Relaxed surfaces of Ca2Rh12As7 (P-6)

Miller indices refer to the conventional cell with roughly a = 10.0 Å, c = 3.9 Å. A slab's termination, or an adsorbate's site, needn't be the most stable one. Unless it was free, the lattice is the bulk crystal's, which may come from another functional.

A (12-31) slab with S added as an adsorbate (28 As, 8 Ca, 48 Rh and 1 S atoms), relaxed in r2SCAN with the first 42 atoms held:
85
Lattice="10.6508 0 0 -1.814 12.4511 0 0 0 24.0808" pbc="T T F"
As 2.729 5.218 6.275
As 7.359 8.805 6.531
As 3.549 10.909 6.682
Rh 8.421 10.946 6.717
Rh 6.598 0.553 6.83
Ca 4.263 7.887 6.779
Rh 0.438 1.28 7.006
Rh 2.951 2.864 7.026
Rh 0.585 4.265 7.071
Rh 7.392 6.392 7.13
As -0.066 11.646 7.142
Ca 8.225 3.33 7.217
Rh 4.967 4.835 7.174
Rh 1.303 6.969 7.207
Rh 1.427 9.743 7.254
As 8.882 0.302 7.451
Rh 5.762 10.496 7.529
As 5.244 2.368 7.554
Rh 3.936 0.124 7.721
As 9.688 5.988 7.73
Rh -1.167 8.552 7.733
As 1.303 2.586 8.747
Rh 6.864 8.356 8.915
As 5.728 6.154 8.973
As 2.099 8.209 9.078
Rh 3.406 10.402 9.107
Ca 2.809 5.215 9.347
Rh 1.576 0.219 9.427
Rh 9.711 1.575 9.428
Rh 7.843 11.13 9.369
Rh 5.962 3.669 9.506
Rh 3.6 2.171 9.609
Rh -0.183 4.259 9.663
Rh -0.013 7.071 9.699
Ca 6.73 0.63 9.762
Rh 7.987 5.72 9.793
Rh 4.308 7.912 10.014
Rh 0.732 9.942 10.123
As 5.629 10.107 10.053
As 2.02 12.124 10.13
As 8.837 8.496 10.176
As 8.211 3.258 10.346
As 8.735 12.412 11.223
As 4.323 3.568 11.448
Rh 5.47 5.782 11.428
As 0.697 5.593 11.579
Rh 1.961 7.806 11.63
Ca 1.387 2.589 11.861
Rh 6.392 8.558 11.914
Rh 8.937 10.049 11.93
Rh 6.491 11.416 11.88
Rh 4.488 1.078 12.002
Rh 9.062 1.632 12.136
Rh 9.303 4.4 12.128
Rh 0.346 11.993 12.107
Rh 6.551 3.114 12.3
Ca 3.473 10.488 12.294
Rh 2.906 5.318 12.519
As 7.54 5.982 12.535
Rh -0.879 7.227 12.502
As 4.19 7.521 12.579
As 0.556 9.501 12.654
As 6.799 0.661 12.788
As 7.315 9.815 13.844
Rh 4.122 3.146 13.869
As 2.87 0.894 14.029
As 9.86 2.987 14.139
Rh 0.496 5.226 14.109
Rh 4.929 5.936 14.393
Rh 7.5 7.427 14.449
Rh 1.354 10.917 14.434
Rh 4.991 8.76 14.547
Rh -0.997 9.315 14.481
Rh 5.672 11.438 14.474
Ca 8.771 12.404 14.457
Rh 5.191 0.517 14.629
Rh 7.869 1.72 14.611
Rh 8.087 4.65 14.558
Rh 1.492 2.707 14.765
As 2.744 4.808 14.938
Ca 2.097 7.849 14.871
As 6.168 3.298 15.006
As -0.895 6.935 15.03
As 3.548 10.599 15.374
S 5.824 7.225 15.994

A (12-31) slab with S added as an adsorbate (28 As, 8 Ca, 48 Rh and 1 S atoms), relaxed in r2SCAN with the first 42 atoms held:
85
Lattice="10.6508 0 0 -1.814 12.4511 0 0 0 24.0808" pbc="T T F"
As 3.586 10.539 6.235
As -0.973 6.916 6.516
As 6.203 3.545 6.574
As 2.807 4.844 6.649
Rh 1.533 2.737 6.836
Ca 2.09 7.833 6.765
Rh 8.258 4.754 6.862
Rh 5.193 0.466 6.955
Rh 7.815 1.849 6.965
Rh -0.992 9.336 7.091
Rh 5.713 11.475 7.064
Rh 4.993 8.795 7.199
Rh 1.387 10.894 7.177
Ca 8.774 12.425 7.152
Rh 5.031 5.91 7.343
Rh 7.464 7.468 7.252
As 9.89 3.002 7.424
Rh 0.52 5.244 7.477
As 2.89 0.9 7.554
Rh 4.161 3.137 7.716
As 7.311 9.818 7.761
As 6.807 0.65 8.747
As 7.432 5.889 8.917
Rh -0.672 7.335 8.971
As 4.224 7.499 9.04
As 0.615 9.517 8.963
Rh 2.903 5.305 9.08
Rh 6.582 3.113 9.3
Ca 3.511 10.474 9.332
Rh 9.064 1.652 9.431
Rh 9.233 4.464 9.394
Rh 0.381 12.014 9.484
Rh 4.557 1.062 9.587
Ca 1.405 2.608 9.746
Rh 6.439 8.523 9.724
Rh 9.009 10.062 9.666
Rh 6.493 11.418 9.665
As 0.694 5.602 10.016
Rh 2.001 7.794 9.986
As 4.323 3.547 10.121
Rh 5.459 5.748 10.178
As 8.735 12.429 10.346
As 8.222 3.263 11.246
Rh 0.752 9.903 11.446
As 1.975 12.111 11.422
As 5.634 10.11 11.523
Rh 4.342 7.921 11.57
As 9.09 8.867 11.705
Rh 8.044 5.712 11.796
Ca 6.733 0.654 11.858
Rh -0.19 4.261 11.872
Rh 0.011 7.068 11.907
Rh 3.661 2.158 11.992
Rh 9.693 1.566 12.147
Rh 5.991 3.685 12.098
Rh 1.565 0.163 12.219
Rh 7.837 11.138 12.155
Ca 2.849 5.204 12.274
Rh 3.392 10.39 12.466
As 5.786 6.2 12.611
As 2.138 8.221 12.555
Rh 6.957 8.413 12.609
As 1.332 2.605 12.788
Rh 3.956 0.106 13.849
As 9.625 5.881 13.788
As 5.248 2.372 14.038
Rh 5.773 10.522 14.018
As 8.877 0.316 14.129
Rh -1.201 8.375 14.203
Ca 8.202 3.308 14.408
Rh 4.97 4.835 14.393
Rh 7.36 6.403 14.445
Rh 1.422 9.799 14.413
Rh 0.612 4.277 14.47
Rh 1.292 6.968 14.498
Rh 0.37 1.387 14.565
Rh 2.95 2.841 14.56
As -0.025 11.887 14.63
Rh 6.599 0.561 14.764
Ca 4.259 7.873 14.827
Rh 8.466 10.966 14.779
As 3.578 10.914 14.895
As 7.236 8.846 15.072
As 2.753 5.165 15.341
S 0.343 8.492 15.874

A (12-31) slab (28 As, 8 Ca and 48 Rh atoms), relaxed in r2SCAN with the first 42 atoms held:
84
Lattice="10.6508 0 0 -1.814 12.4511 0 0 0 24.0808" pbc="T T F"
As 3.586 10.539 6.235
As -0.973 6.916 6.516
As 6.203 3.545 6.574
As 2.807 4.844 6.649
Rh 1.533 2.737 6.836
Ca 2.09 7.833 6.765
Rh 8.258 4.754 6.862
Rh 5.193 0.466 6.955
Rh 7.815 1.849 6.965
Rh -0.992 9.336 7.091
Rh 5.713 11.475 7.064
Rh 4.993 8.795 7.199
Rh 1.387 10.894 7.177
Ca 8.774 12.425 7.152
Rh 5.031 5.91 7.343
Rh 7.464 7.468 7.252
As 9.89 3.002 7.424
Rh 0.52 5.244 7.477
As 2.89 0.9 7.554
Rh 4.161 3.137 7.716
As 7.311 9.818 7.761
As 6.807 0.65 8.747
As 7.432 5.889 8.917
Rh -0.672 7.335 8.971
As 4.224 7.499 9.04
As 0.615 9.517 8.963
Rh 2.903 5.305 9.08
Rh 6.582 3.113 9.3
Ca 3.511 10.474 9.332
Rh 9.064 1.652 9.431
Rh 9.233 4.464 9.394
Rh 0.381 12.014 9.484
Rh 4.557 1.062 9.587
Ca 1.405 2.608 9.746
Rh 6.439 8.523 9.724
Rh 9.009 10.062 9.666
Rh 6.493 11.418 9.665
As 0.694 5.602 10.016
Rh 2.001 7.794 9.986
As 4.323 3.547 10.121
Rh 5.459 5.748 10.178
As 8.735 12.429 10.346
As 8.229 3.271 11.251
As 1.981 12.115 11.425
Rh 0.749 9.89 11.46
As 5.616 10.122 11.523
Rh 4.318 7.91 11.561
As 9.028 8.785 11.644
Rh 8.054 5.713 11.811
Ca 6.74 0.657 11.87
Rh -0.185 4.262 11.879
Rh 0.012 7.059 11.854
Rh 3.67 2.164 11.997
Rh 6.002 3.689 12.101
Rh 1.567 0.159 12.2
Rh 9.696 1.575 12.154
Rh 7.816 11.159 12.166
Ca 2.828 5.232 12.3
Rh 3.398 10.389 12.486
As 5.798 6.203 12.614
As 2.136 8.221 12.565
Rh 6.895 8.426 12.59
As 1.339 2.61 12.791
As 9.711 5.974 13.831
Rh 3.956 0.119 13.856
As 5.265 2.384 14.048
Rh -1.093 8.498 13.979
Rh 5.774 10.517 14.048
As 8.895 0.328 14.145
Ca 8.243 3.352 14.386
Rh 4.999 4.855 14.407
Rh 7.42 6.435 14.434
Rh 1.339 6.96 14.406
Rh 1.438 9.757 14.373
Rh 0.611 4.265 14.485
As -0.033 11.688 14.514
Rh 0.459 1.312 14.55
Rh 2.967 2.871 14.553
Rh 6.609 0.566 14.771
Ca 4.3 7.893 14.817
Rh 8.441 10.955 14.821
As 3.567 10.915 14.903
As 7.363 8.827 15.03
As 2.761 5.21 15.327

A (12-31) slab (35 As, 10 Ca and 60 Rh atoms), relaxed in r2SCAN+rVV10 with the first 32 atoms held:
105
Lattice="10.6174 0 0 -1.821 12.4036 0 0 0 26.5189" pbc="T T F"
As 0.687 5.572 11.25
Rh 1.981 7.761 11.22
As 4.3 3.528 11.355
Rh 5.433 5.721 11.411
As 8.693 12.379 11.574
As 8.177 3.236 12.466
As 8.796 8.456 12.632
Rh 0.705 9.896 12.692
As 2 12.07 12.677
Rh 4.284 7.875 12.793
As 5.595 10.063 12.753
Ca 6.704 0.62 13.045
Rh 7.952 5.699 13.005
Rh -0.193 4.236 13.144
Rh -0.024 7.035 13.108
Rh 3.582 2.152 13.199
Rh 5.936 3.648 13.297
Rh 1.566 0.21 13.378
Rh 9.675 1.557 13.38
Rh 7.812 11.071 13.439
Ca 2.79 5.186 13.458
As 2.082 8.166 13.728
Rh 3.376 10.354 13.698
As 5.695 6.121 13.834
Rh 6.828 8.314 13.89
As 1.292 2.569 14.053
As 9.572 5.83 14.945
As -0.426 11.05 15.11
Rh 3.921 0.086 15.171
As 8.811 0.253 15.232
As 5.216 2.259 15.155
Rh 5.679 10.468 15.271
As 3.537 10.513 7.453
As 6.158 3.56 7.835
As 9.582 6.867 7.804
As 2.766 4.825 7.884
Rh 1.503 2.721 8.042
Ca 2.052 7.805 7.96
Rh 5.161 0.458 8.215
Rh 7.756 1.844 8.211
Rh 8.202 4.737 8.198
Rh 5.664 11.436 8.324
Rh 4.948 8.766 8.399
Rh -1.042 9.242 8.363
Rh 1.333 10.839 8.405
Ca 8.709 12.346 8.357
Rh 4.981 5.873 8.547
Rh 7.349 7.397 8.529
As 9.839 2.968 8.659
Rh 0.498 5.231 8.73
As 2.849 0.882 8.766
Rh 4.117 3.119 8.95
As 7.236 9.763 8.999
As 6.778 0.665 10.015
As 4.186 7.483 10.228
As 0.541 9.428 10.17
Rh 2.892 5.295 10.307
As 7.497 5.913 10.289
Rh -0.864 7.194 10.385
Rh 6.54 3.148 10.517
Ca 3.471 10.425 10.509
Rh 9.024 1.632 10.667
Rh 9.275 4.372 10.684
Rh 0.326 11.958 10.702
Rh 4.475 1.063 10.812
Ca 1.387 2.579 10.923
Rh 8.907 10.026 10.901
Rh 6.46 11.374 10.927
Rh 6.375 8.511 10.987
Rh 9.39 8.303 15.47
Rh 1.391 9.597 15.526
Ca 8.121 3.225 15.599
Rh 1.177 6.822 15.587
Rh 5.034 4.749 15.696
Rh 7.364 6.255 15.793
Rh 0.38 1.288 15.88
Rh 2.961 2.749 15.891
Rh 0.426 4.144 15.861
Ca 4.19 7.803 15.984
Rh 6.588 0.53 16.185
As 3.484 10.794 16.236
As 7.135 8.743 16.323
Rh 8.202 10.953 16.326
As 2.713 5.19 16.487
As 0.443 8.561 17.527
Rh 0.238 11.12 17.505
Rh 5.333 2.714 17.567
Rh 8.947 0.655 17.752
As 6.637 4.961 17.753
As -0.365 2.916 17.857
Ca 9.602 5.926 18.089
Rh 6.349 7.413 18.11
Rh 8.779 8.988 18.133
Rh 2.684 9.533 18.067
Rh 2.813 12.307 18.065
As 3.155 1.814 18.184
Rh 1.851 3.898 18.25
Rh 1.982 6.837 18.179
Rh 4.334 5.437 18.253
Rh 0.986 1.102 18.532
Rh 7.976 3.15 18.495
Ca 5.654 10.446 18.518
As 6.75 1.055 18.615
As 8.735 11.373 18.732
As 4.11 7.787 19.013

A (21-30) slab (28 As, 8 Ca and 48 Rh atoms), relaxed in r2SCAN+rVV10 with the first 31 atoms held:
84
Lattice="3.8486 0 0 0 26.1806 0 0 0 28.2054" pbc="T T F"
As 0 12.049 11.99
Rh 0 15.898 12.043
Ca 0 0 12.058
Rh 0 9.642 12.313
Rh 1.924 23.723 12.455
As 0 22.086 12.81
Rh 0 3.285 12.877
Rh 1.924 17.715 12.97
As 0 5.61 13.138
Rh 0 19.71 13.298
Rh 1.924 7.775 13.394
As 1.924 15.286 13.464
Rh 0 13.659 13.803
Rh 1.924 1.573 13.988
Ca 1.924 11.22 14.217
As 1.924 25.365 14.313
Rh 1.924 21.58 14.373
Rh 0 23.829 14.493
As 0 8.877 14.614
Rh 1.924 4.305 14.884
As 1.924 19.191 14.876
As 0 2.699 15.229
Rh 0 6.547 15.282
Ca 0 16.83 15.297
Rh 0 0.292 15.552
Rh 1.924 14.373 15.694
As 0 12.735 16.049
Rh 0 20.115 16.116
Rh 1.924 8.365 16.209
As 0 22.44 16.377
Rh 0 10.36 16.537
Rh 1.924 20.23 7.722
As 1.924 17.843 7.807
Rh 0 16.416 8.01
As 0 1.343 8.277
As 1.924 11.897 8.383
As 0 21.472 8.441
Rh 1.924 22.922 8.619
Rh 1.924 14.331 8.709
Ca 0 9.406 8.813
Rh 0 25.194 8.948
Rh 0 18.952 9.105
Rh 1.924 6.851 9.327
As 0 5.322 9.535
Rh 1.924 0.935 9.646
Rh 0 12.551 9.641
As 0 15 9.886
Rh 0 2.961 10.059
Rh 1.924 17.135 10.158
As 1.924 24.673 10.235
Rh 0 22.963 10.6
Rh 1.924 10.934 10.759
Ca 1.924 20.613 10.829
As 1.924 8.541 11.042
Rh 1.924 4.788 11.202
Rh 0 7.032 11.307
As 0 18.238 11.38
As 1.924 2.407 11.587
Rh 1.924 13.654 11.669
Rh 1.924 24.57 16.571
As 1.924 5.902 16.713
Rh 0 4.299 17.026
Rh 1.924 18.456 17.243
Ca 1.924 1.837 17.513
Rh 1.924 12.225 17.59
Rh 0 14.514 17.641
As 1.924 16.044 17.6
As 0 25.627 17.844
Rh 1.924 21.196 18.062
As 1.924 9.853 18.177
Ca 0 7.428 18.505
As 0 19.528 18.462
Rh 0 23.336 18.525
Rh 0 17.102 18.75
Rh 1.924 4.753 18.87
Rh 0 10.883 19.226
As 0 3.401 19.361
Rh 1.924 25.187 19.368
Rh 0 0.988 19.612
Rh 1.924 14.698 19.602
As 0 13.238 19.676
As 1.924 22.772 19.977
Rh 0 21.136 20.181
Ca 1.924 18.527 20.519

A (21-31) slab (35 As, 10 Ca and 60 Rh atoms), relaxed in r2SCAN+rVV10 with the first 37 atoms held:
105
Lattice="10.6174 0 0 1.821 12.4036 0 0 0 27.0245" pbc="T T F"
Rh 2.63 10.284 11.326
Rh 10.945 11.861 11.369
Ca 2.519 7.16 11.545
As 0.708 0.405 11.617
Rh 4.06 2.163 11.664
As 2.441 4.107 11.707
Rh 6.58 0.572 11.758
As 6.318 3.01 12.048
As 6.432 11.727 11.958
Rh 4.681 4.956 12.08
Rh 8.812 10.058 12.055
Rh 10.164 7.536 12.466
Rh 10.81 4.829 12.674
Rh 1.419 2.327 12.994
Rh 5.64 7.383 13.068
As 4.006 9.342 13.087
As 7.931 8.254 13.446
Rh 3.906 11.852 13.393
Ca 7.827 5.186 13.61
Rh 6.261 10.067 13.598
As 9.634 11.92 13.557
Rh 10.031 0.474 13.805
Rh 7.729 2.05 13.847
Ca 11.741 9.753 14.023
As 9.931 2.998 14.096
Rh 2.665 4.756 14.142
Rh 5.185 3.166 14.237
As 1.046 6.7 14.185
As 3.216 1.916 14.436
Rh 5.596 0.247 14.533
As 4.923 5.603 14.527
Rh 3.286 7.549 14.558
Rh 8.769 10.129 14.945
Rh 9.415 7.422 15.153
Rh 10.641 4.92 15.473
Rh 4.245 9.976 15.547
As 2.611 11.935 15.565
Rh 2.143 1.89 7.703
Rh 5.163 11.681 7.931
As 6.937 4.085 8.199
As 8.474 8.02 8.314
Rh 8.514 2.196 8.357
As 10.767 3.056 8.411
Rh 6.621 6.499 8.525
As 1.88 6.76 8.543
Ca 1.911 12.292 8.602
Rh 9.114 4.937 8.707
Rh 6.661 9.435 8.837
Ca 3.899 4.446 8.943
Rh 4.127 7.612 8.903
Rh 1.783 9.127 9.037
As 4.002 10.024 9.075
As 3.891 1.36 9.18
Rh 9.395 10.145 9.371
As 7.683 0.239 9.458
Rh 6.047 2.324 9.608
Rh 7.232 11.801 9.609
Rh 10.324 7.406 9.657
Rh 1.011 4.939 9.915
Rh 1.567 2.233 10.232
Rh 7.042 4.793 10.608
As 5.439 6.735 10.647
Rh 4.602 12.105 10.561
As 9.332 5.659 10.978
Rh 7.696 7.598 10.981
Rh 5.261 9.27 11.013
As 10.986 9.375 11.014
Ca 9.222 2.575 11.066
Rh 0.702 2.065 15.836
As 6.53 10.858 15.98
Rh 3.061 0.289 16.095
As 6.413 2.097 16.079
Ca 6.417 7.769 16.129
Rh 8.667 3.086 16.323
Rh 6.337 4.595 16.306
Ca 10.358 12.38 16.54
As 8.531 5.576 16.638
Rh 3.81 5.749 16.614
Rh 1.234 7.377 16.633
As 1.941 4.224 16.696
As 10.22 9.279 16.653
As 3.506 8.213 16.985
Rh 1.902 10.139 17.022
Rh 4.212 2.878 17.102
Rh 5.512 0.335 17.535
Rh 7.928 10 17.735
Rh 1.043 0.147 18.003
Rh 9.208 7.53 17.976
As 10.043 2.254 18.191
Rh 10.175 4.774 18.236
As 3.293 1.042 18.476
Rh 1.71 2.816 18.525
As 4.89 4.814 18.571
Rh 7.124 5.751 18.626
Rh 4.819 7.285 18.732
Ca 5.01 10.415 18.672
Rh 2.339 5.406 18.818
Rh 10.467 9.991 18.91
Ca 7.082 2.617 18.977
As 7.049 8.149 19.106
Rh 2.342 8.393 19.099
As 11.106 6.856 19.249
As 8.891 11.863 19.156
Rh 9.263 0.316 19.322
As 2.028 10.809 19.462

A (10-11) slab (21 As, 6 Ca and 36 Rh atoms), relaxed in r2SCAN+rVV10 with the first 25 atoms held:
63
Lattice="9.8953 0 0 4.9477 9.3942 0 0 0 25.441" pbc="T T F"
Ca 9.895 3.153 10.825
Rh 13.038 7.664 10.909
Rh 6.909 7.415 11.021
As 5.78 2.579 11.083
Rh 3.376 2.29 11.213
Rh 10.75 6.075 11.623
Rh 7.388 0.918 11.829
As 8.387 5.642 11.817
Rh 0.184 0.07 12.21
As 2.603 0.189 12.157
Rh 4.791 4.564 12.301
As 2.368 4.284 12.427
As 11.408 8.269 12.747
Rh 7.443 3.55 12.757
Rh 9.027 7.829 12.945
As 4.948 7.336 13.166
Rh 1.598 2.2 13.363
As 9.036 1.9 13.498
Rh 12.731 6.417 13.579
Rh 6.876 6.127 13.709
Ca 4.948 1.336 13.751
Ca 9.895 4.73 14.336
Rh 13.038 9.24 14.42
Rh 6.909 8.992 14.532
As 5.78 4.156 14.594
As 5.811 1.119 7.66
Rh 6.815 5.73 7.823
Rh 3.52 0.667 7.92
As 8.412 4.032 8.258
Rh 10.737 4.403 8.321
Rh 12.149 8.759 8.504
As 7.467 7.953 8.564
As 2.357 2.625 8.804
Rh 4.775 3.053 8.86
Rh 5.114 7.844 8.886
Rh 7.416 2.042 9.213
As 11.384 6.6 9.182
As 4.934 5.577 9.314
Rh 8.997 6.231 9.46
As 9.017 0.35 9.884
Rh 1.627 0.609 9.903
Rh 2.871 4.838 10.108
Ca 9.852 9.071 10.242
Rh 6.865 4.545 10.253
Rh 3.369 3.899 14.746
Rh 10.764 7.655 15.13
Rh 7.39 2.49 15.347
As 8.391 7.262 15.348
Rh 4.849 6.25 15.632
Rh 10.094 1.534 15.673
As 2.582 1.832 15.775
As 12.363 5.877 16.059
Rh 4.091 0.079 16.341
Rh 7.431 5.131 16.256
As 6.429 0.451 16.438
Rh 11.319 3.845 16.699
Rh 12.879 8.038 16.88
Rh 6.763 7.572 17.041
As 8.978 3.586 17.145
Ca 4.99 3.166 17.207
As 5.027 9.096 17.249
Rh 8.277 1.369 17.672
Ca 9.87 6.523 17.744

A (10-10) slab (14 As, 4 Ca and 24 Rh atoms), relaxed in r2SCAN+rVV10 with the first 18 atoms held:
42
Lattice="3.8486 0 0 0 9.8953 0 0 0 31.3102" pbc="T T F"
Rh 1.924 6.752 12.682
As 0 8.383 12.882
Rh 1.924 2.986 12.954
Rh 0 0.868 13.365
As 0 4.948 13.905
Rh 1.924 9.041 14.423
As 1.924 1.508 14.898
Rh 0 7.06 14.912
Rh 0 3.019 15.231
Rh 1.924 5.105 16.08
As 1.924 7.527 16.387
Ca 0 0 16.762
Rh 1.924 2.452 17.191
As 0 4.116 17.392
Rh 0 6.52 17.708
Rh 1.924 8.297 18.671
As 1.924 0.859 19
Rh 0 2.508 19.212
As 1.924 2.594 7.781
Rh 1.924 0.162 7.977
Ca 0 4.925 8.2
As 0 8.791 8.487
Rh 1.924 7.356 8.703
Rh 0 1.818 9.005
Rh 1.924 3.362 10.148
As 1.924 5.774 10.456
Rh 0 7.45 10.635
Ca 1.924 9.84 10.904
As 0 2.332 11.399
Rh 0 4.766 11.597
Ca 1.924 4.954 19.623
As 0 7.297 19.995
Rh 0 9.702 20.117
Rh 1.924 1.427 21.399
As 0 3.443 21.419
Rh 1.924 7.896 21.472
Rh 0 5.849 21.92
As 0 0.141 22.495
Rh 1.924 4.081 22.763
Rh 0 2.269 23.42
As 1.924 6.427 23.423
Rh 0 7.945 23.61

A (11-21) slab (28 As, 8 Ca and 48 Rh atoms), relaxed in r2SCAN+rVV10 with the first 32 atoms held:
84
Lattice="10.6174 0 0 -3.2161 10.1186 0 0 0 27.1504" pbc="T T F"
Rh 5.936 2.362 11.534
Rh -0.193 2.97 11.529
Rh 7.952 4.422 11.752
As 1.292 1.131 12.002
Ca 2.79 3.815 12.067
Rh 4.284 6.584 12.08
As -1.821 7.187 12.067
Rh -0.024 5.693 12.18
Rh 0.705 8.568 12.478
As 5.595 8.716 12.578
As 5.695 4.629 12.659
As 5.216 0.561 12.995
As 2.082 6.637 13.058
Rh 6.828 6.741 13.251
Rh -2.805 9.525 13.489
Ca 8.099 1.395 13.586
Rh 3.376 8.766 13.565
As -1.046 4.074 13.665
Rh 2.961 0.916 13.808
Rh 0.453 2.223 14.139
Rh 4.977 2.843 14.11
Rh 7.331 4.269 14.571
Rh 1.202 4.877 14.567
Rh -1.27 6.33 14.79
As 2.687 3.038 15.039
Ca 4.185 5.722 15.104
Rh 5.679 8.491 15.118
As -0.426 9.095 15.104
Rh 1.371 7.6 15.217
Rh 5.316 0.357 15.515
As 10.206 0.504 15.615
As 7.09 6.536 15.697
As 6.782 0.32 7.588
Ca 1.998 7.668 7.625
Rh 7.697 7.252 7.874
Rh 4.931 8.534 8.19
Rh -0.978 9.085 8.218
Rh 4.571 0.454 8.53
Rh 8.906 1.022 8.622
Rh 6.583 2.513 8.825
Ca 1.345 1.864 8.898
As 7.438 5.157 8.869
As 7.227 9.332 8.858
Rh 9.224 3.663 9.144
Rh 2.867 4.655 9.262
As 4.264 2.712 9.496
As 4.154 6.735 9.494
Rh -1.214 6.46 9.782
As 0.579 4.775 9.906
As 0.559 8.788 9.962
Rh 5.519 4.847 10.218
Rh 1.913 6.888 10.509
Rh 6.415 7.62 10.468
Ca 3.48 9.58 10.526
As 8.196 2.165 10.662
Rh -1.699 9.143 10.807
Rh 9.689 0.303 11.123
Rh 3.576 0.954 11.065
As 6.604 2.484 16.015
As 3.491 8.555 16.119
Rh -2.404 8.653 16.255
Rh 1.76 1.384 16.523
Rh 7.976 0.549 16.59
Ca -1.037 3.354 16.637
Rh 4.358 2.777 16.805
As 0.39 6.078 16.841
Rh 1.904 4.199 17.15
Rh 6.322 4.787 17.209
Rh 0.204 8.565 17.498
Rh -1.929 6.223 17.638
Rh 2.643 6.873 17.596
Rh 10.301 0.26 18.109
As 4.076 5.046 18.133
Ca 5.675 7.686 18.24
Rh 2.866 9.488 18.272
As 4.418 1.018 18.481
Rh 6.668 2.268 18.465
As 1.067 2.468 18.747
As -1.952 8.476 18.682
As 7.966 4.364 19.012
Rh 2.269 0.446 19.084
As 8.132 0.446 19.097
Rh 3.362 3.09 19.264
Rh 9.354 2.51 19.378

A (21-30) slab (28 As, 8 Ca and 48 Rh atoms), relaxed in r2SCAN+rVV10 with the first 30 atoms held:
84
Lattice="3.8486 0 0 0 26.1806 0 0 0 27.637" pbc="T T F"
Rh 0 23.829 11.439
As 0 8.877 11.56
Rh 1.924 4.305 11.831
As 1.924 19.191 11.822
As 0 2.699 12.175
Rh 0 6.547 12.228
Ca 0 16.83 12.243
Rh 0 0.292 12.498
Rh 1.924 14.373 12.64
As 0 12.735 12.995
Rh 0 20.115 13.063
Rh 1.924 8.365 13.155
As 0 22.44 13.323
Rh 0 10.36 13.483
As 1.924 5.935 13.649
Rh 1.924 24.606 13.58
Rh 0 4.309 13.988
Rh 1.924 18.403 14.173
Ca 1.924 1.87 14.403
As 1.924 16.015 14.498
Rh 1.924 12.23 14.559
Rh 0 14.479 14.678
As 0 25.707 14.799
As 1.924 9.84 15.061
Rh 1.924 21.136 15.07
As 0 19.529 15.414
Ca 0 7.48 15.482
Rh 0 23.378 15.467
Rh 0 17.122 15.737
Rh 1.924 5.022 15.879
Rh 0 23.039 7.743
Rh 1.924 10.878 7.912
As 1.924 8.488 7.991
Ca 1.924 20.618 7.994
Rh 0 7.061 8.204
As 0 18.168 8.329
As 1.924 2.538 8.565
As 0 12.124 8.634
Rh 1.924 13.575 8.798
Rh 1.924 4.975 8.887
Ca 0 26.173 8.935
Rh 0 15.862 9.154
Rh 0 9.603 9.29
Rh 1.924 23.803 9.381
Rh 0 3.192 9.821
Rh 1.924 17.793 9.784
As 0 22.089 9.825
As 0 5.634 10.073
Rh 1.924 7.792 10.343
Rh 0 19.722 10.255
As 1.924 15.325 10.419
Rh 0 13.615 10.78
Rh 1.924 1.572 10.938
Ca 1.924 11.262 11.024
As 1.924 25.371 11.229
Rh 1.924 21.565 11.288
As 0 3.38 16.232
Rh 0 10.828 16.256
Rh 1.924 25.159 16.462
As 0 13.147 16.628
Rh 0 0.973 16.714
Rh 1.924 15.087 16.716
As 1.924 22.722 16.908
Rh 0 21.141 17.214
Rh 1.924 9.2 17.406
Ca 1.924 18.69 17.693
Rh 1.924 2.831 17.762
Rh 0 5.175 17.822
As 1.924 6.726 17.827
As 0 16.288 18.019
Rh 1.924 12.019 18.208
As 1.924 0.46 18.379
As 0 10.279 18.625
Ca 0 24.224 18.733
Rh 0 7.829 18.783
Rh 0 14.003 18.817
Rh 1.924 21.58 19.067
Rh 0 1.462 19.402
Rh 1.924 15.926 19.486
As 0 20.247 19.557
Rh 1.924 5.179 19.747
As 0 3.794 19.811
Rh 0 17.849 19.806
As 1.924 13.574 20.152

A (11-20) slab (21 As, 6 Ca and 36 Rh atoms), relaxed in r2SCAN+rVV10 with the first 28 atoms held:
63
Lattice="3.8486 0 0 0 17.1392 0 0 0 30.0468" pbc="T T F"
Rh 1.924 16.457 12.301
Ca 1.924 2.857 12.458
Ca 0 8.57 12.458
As 0 14.283 12.458
Rh 0 11.95 12.641
As 0 0.63 13.29
Rh 1.924 6.231 13.312
As 0 4.69 13.97
Rh 1.924 10.479 14.056
Rh 1.924 13.331 14.419
Rh 0 15.608 14.386
As 1.924 8.195 14.826
Rh 0 2.45 14.898
Rh 1.924 0.429 14.953
As 0 11.819 15.061
Rh 0 6.72 15.293
Rh 1.924 4.49 15.601
Rh 0 9.516 15.833
As 1.924 15.276 15.897
As 1.924 2.238 16.546
Rh 0 13.742 16.537
Rh 1.924 7.888 17.248
Ca 0 0 17.405
As 0 5.713 17.405
Ca 1.924 11.426 17.405
Rh 0 3.38 17.589
As 0 9.2 18.237
Rh 1.924 14.801 18.26
Ca 1.924 11.409 7.777
As 0 9.181 8.359
Rh 1.924 14.656 8.507
As 0 13.356 8.965
Rh 1.924 1.978 9.372
Rh 0 7.07 9.619
Rh 1.924 4.773 9.689
As 0 3.326 9.839
As 1.924 16.77 9.819
Rh 1.924 9.084 9.859
Rh 0 11.128 9.955
Rh 0 15.348 10.402
Rh 1.924 13.124 10.815
Rh 0 0.958 10.943
As 1.924 6.778 10.961
Rh 0 5.149 11.63
As 1.924 10.82 11.579
As 0 13.237 18.906
Rh 1.924 1.997 19.003
Rh 1.924 4.9 19.132
Rh 0 7.077 19.318
Rh 0 10.97 19.85
As 1.924 16.794 19.847
As 0 3.21 20.023
Rh 1.924 8.949 19.997
Rh 0 15.266 20.15
Rh 1.924 13.002 20.516
Rh 0 0.874 20.635
As 1.924 6.589 20.906
Rh 0 5.2 21.315
As 1.924 10.818 21.571
Rh 1.924 15.693 22.039
Ca 0 8.565 22.141
Rh 0 11.975 22.405
As 0 14.346 22.382
